Relaxed structures: P213 CoSi(100) on P63/mmc Ru(10-10)

3 cells of CoSi(100) on 5 of Ru(10-10), with [010] along [0001]; the film is strained by +2.8% and −2.5% in the plane and +0.1% along its normal. The learned potential PET-MAD placed the film on the substrate, for up to three pairs of terminations. DFT then relaxed up to 6 Å on each side of the interface, with the rest of the substrate held and the rest of the film rigid, and the same atoms of each slab alone.

The interface (36 Co, 50 Ru and 36 Si atoms), relaxed in r2SCAN+rVV10:
122
Lattice="0 4.2669 0 -13.4958 0 0 0 0 38.4" pbc="T T F"
Ru -10.796 3.196 7.57
Ru -8.097 3.196 7.57
Ru -5.397 3.196 7.57
Ru -2.698 3.196 7.57
Ru 0.001 3.196 7.57
Ru -12.144 1.063 8.231
Ru -9.445 1.063 8.231
Ru -6.746 1.063 8.231
Ru -4.047 1.063 8.231
Ru -1.348 1.063 8.231
Ru -12.147 3.199 9.755
Ru -9.448 3.199 9.755
Ru -6.749 3.199 9.755
Ru -4.05 3.199 9.755
Ru -1.35 3.199 9.755
Ru -10.797 1.065 10.525
Ru -8.098 1.065 10.525
Ru -5.399 1.065 10.525
Ru -2.699 1.065 10.525
Ru 0 1.065 10.525
Ru -10.797 3.2 12.109
Ru -8.098 3.2 12.109
Ru -5.399 3.2 12.109
Ru -2.7 3.2 12.109
Ru -0.001 3.2 12.109
Ru -12.154 1.067 12.871
Ru -9.442 1.072 12.885
Ru -6.749 1.065 12.86
Ru -4.061 1.061 12.873
Ru -1.338 1.065 12.856
Ru -1.334 3.196 14.445
Ru -12.157 3.202 14.467
Ru -9.442 3.211 14.466
Ru -6.753 3.197 14.46
Ru -4.062 3.192 14.459
Ru -2.673 1.06 15.128
Ru -13.493 1.072 15.219
Ru -10.825 1.063 15.161
Ru -8.078 1.071 15.209
Ru -5.436 1.071 15.196
Ru -2.684 3.183 16.679
Ru -10.804 3.185 16.753
Ru -8.088 3.224 16.775
Ru -5.424 3.167 16.784
Ru -0.013 3.225 16.781
Ru -4.021 0.999 17.305
Ru -9.502 1.138 17.348
Ru -12.087 1.01 17.548
Ru -1.412 1.106 17.474
Ru -6.717 1.01 17.68
Si -8.31 2.054 19.21
Si -13.138 2.154 19.187
Si -4.029 2.161 19.236
Co -9.247 4.072 19.202
Co -0.423 4.191 19.247
Co -4.944 4.17 19.269
Si -2.656 0.006 19.698
Si -11.543 4.136 19.715
Co -10.643 1.952 19.865
Si -7.058 4.207 19.975
Co -1.749 2.051 20.062
Co -6.15 2.056 20.155
Si -9.338 0.746 21.339
Co -8.439 2.905 21.337
Co -12.896 2.958 21.285
Co -3.905 2.978 21.338
Si -4.801 0.784 21.415
Si -0.314 0.793 21.381
Si -10.722 2.888 22.097
Co -11.613 0.809 22.195
Co -7.152 0.809 22.249
Co -2.627 0.832 22.246
Si -6.247 2.919 22.221
Si -1.736 2.932 22.17
Si -12.959 2.098 23.54
Co -9.389 4.177 23.487
Co -4.867 4.196 23.514
Co -0.364 4.19 23.496
Si -8.496 2.089 23.56
Si -3.967 2.105 23.567
Co -10.665 2.053 24.416
Co -6.166 2.053 24.416
Co -1.668 2.053 24.416
Si -11.562 4.229 24.365
Si -7.064 4.229 24.365
Si -2.565 4.229 24.365
Si -9.318 0.781 25.741
Si -4.82 0.781 25.741
Si -0.321 0.781 25.741
Co -12.922 2.951 25.688
Co -8.423 2.951 25.688
Co -3.924 2.951 25.688
Si -10.736 2.91 26.544
Si -6.238 2.91 26.544
Si -1.739 2.91 26.544
Co -11.629 0.816 26.591
Co -7.131 0.816 26.591
Co -2.632 0.816 26.591
Co -9.39 4.19 27.839
Co -4.891 4.19 27.839
Co -0.393 4.19 27.839
Si -12.986 2.088 27.926
Si -8.488 2.088 27.926
Si -3.989 2.088 27.926
Co -10.666 2.064 28.721
Co -6.167 2.064 28.721
Co -1.669 2.064 28.721
Si -11.57 4.229 28.727
Si -7.071 4.229 28.727
Si -2.573 4.229 28.727
Co -12.97 2.95 30.002
Co -8.472 2.95 30.002
Co -3.973 2.95 30.002
Si -9.349 0.787 30.27
Si -4.85 0.787 30.27
Si -0.352 0.787 30.27
Co -11.59 0.83 30.801
Co -7.092 0.83 30.801
Co -2.593 0.83 30.801
Si -10.766 2.974 30.867
Si -6.268 2.974 30.867
Si -1.769 2.974 30.867

The strained slab of P213 CoSi(100) alone (36 Co and 36 Si atoms), relaxed in r2SCAN+rVV10:
72
Lattice="0 4.2669 0 -13.4958 0 0 0 0 25.6" pbc="T T F"
Si -12.991 2.002 6.986
Si -8.492 2.002 6.986
Si -3.994 2.002 6.986
Co -9.33 4.146 7.03
Co -4.831 4.146 7.03
Co -0.332 4.146 7.03
Si -11.578 4.197 7.559
Si -7.079 4.197 7.559
Si -2.58 4.197 7.559
Co -10.703 2.032 7.808
Co -6.204 2.032 7.808
Co -1.706 2.032 7.808
Si -9.306 0.76 9.118
Si -4.807 0.759 9.117
Si -0.309 0.76 9.117
Co -12.901 2.922 9.093
Co -8.402 2.922 9.093
Co -3.904 2.922 9.093
Si -10.718 2.904 9.912
Si -6.219 2.904 9.912
Si -1.72 2.904 9.912
Co -11.618 0.802 9.975
Co -7.12 0.802 9.975
Co -2.621 0.802 9.975
Si -12.963 2.088 11.305
Si -8.464 2.088 11.305
Si -3.966 2.088 11.305
Co -9.359 4.184 11.254
Co -4.861 4.184 11.254
Co -0.362 4.184 11.254
Si -11.553 4.222 12.112
Si -7.054 4.222 12.112
Si -2.556 4.222 12.112
Co -10.655 2.046 12.164
Co -6.157 2.046 12.164
Co -1.658 2.046 12.164
Co -12.912 2.944 13.435
Co -8.413 2.944 13.435
Co -3.915 2.944 13.435
Si -9.309 0.773 13.489
Si -4.81 0.773 13.489
Si -0.311 0.773 13.489
Co -11.62 0.809 14.339
Co -7.121 0.809 14.339
Co -2.623 0.809 14.339
Si -10.726 2.903 14.292
Si -6.228 2.903 14.292
Si -1.729 2.903 14.292
Co -9.38 4.183 15.586
Co -4.882 4.183 15.586
Co -0.383 4.183 15.586
Si -12.977 2.081 15.674
Si -8.478 2.081 15.674
Si -3.98 2.081 15.674
Co -10.656 2.057 16.469
Co -6.157 2.057 16.469
Co -1.659 2.057 16.469
Si -11.56 4.221 16.475
Si -7.062 4.221 16.475
Si -2.563 4.221 16.475
Co -12.961 2.942 17.75
Co -8.462 2.942 17.75
Co -3.963 2.942 17.75
Si -9.339 0.78 18.017
Si -4.841 0.78 18.017
Si -0.342 0.78 18.017
Co -11.581 0.823 18.549
Co -7.082 0.823 18.549
Co -2.583 0.823 18.549
Si -10.757 2.967 18.614
Si -6.258 2.967 18.614
Si -1.759 2.967 18.614
